ZrHfAlC (P-3m1)

ZrHfAlC was built from ZrNbAlC (P-3m1; itself a constructed crystal) by replacing Nb by Hf.

How was it computed?
r2SCAN: meta-GGA DFT, gave the structure
PBEsol: plane-wave DFT, relaxed for itself

Computing times, on virtual CPUs of a shared AMD EPYC server
Method | k-points | One run
r2SCAN | 13×13×3 | 62 s on 1 CPU
PBEsol | 13×13×3 | 43 s on 1 CPU
r2SCAN+D3(BJ)-ATM | 13×13×3 | 78 s on 1 CPU
HSE06 | 11×11×3 | 40 s on 6 CPUs
One run is the wall time to compute the 8-atom cell from scratch, at fixed geometry with those k-points, plus any analysis of its bands, orbitals and charges, which differs between methods.

The formation energy's elemental references include diamond-cubic C. The resistivity is only the part that phonons cause in a perfect, ordered crystal, by the Boltzmann equation with harmonic phonons and no thermal expansion. In tests, half of 74 compounds measured 1.1 to 2 times r2SCAN's value, or 1.2 to 2.1 times PBEsol's, in part from their defects. A quarter measured more, carbides often several times as much, and a few about a third less than was computed. Spin-orbit coupling is left out, and can matter with Hf: in tests with Ta, W, Re, Ir and Pt, leaving it out put the resistivity 4 to 36% low. The mean over directions is the inverse of the mean conductivity, and is near a polycrystal's value.

What does the calculation predict?
Property | Method and value
Formation energy (eV/atom) | r2SCAN gives −0.786, PBEsol gives −0.722
Volume per atom (Å³) | r2SCAN gives 16.96, PBEsol gives 16.64
Resistivity from phonons at 300 K (mean over directions), in μΩ cm | r2SCAN gives 18.9, PBEsol gives 16.8
Bulk modulus (GPa) | PBEsol gives 138

It has no band gap in r2SCAN, and the states at the Fermi level are mainly Zr d and Hf d. It has none in HSE06 either.

What is known of its stability?
At 0 K, r2SCAN finds no imaginary vibration in a supercell of 400 atoms.

Where are the atoms?
Trigonal, P-3m1 (No. 164), with a = 3.291 Å, c = 14.466 Å
C 1a (0, 0, 0), 1b (0, 0, 1/2)
Al 2d (2/3, 1/3, 0.2525)
Zr 2d (1/3, 2/3, 0.0879)
Hf 2d (1/3, 2/3, 0.4140)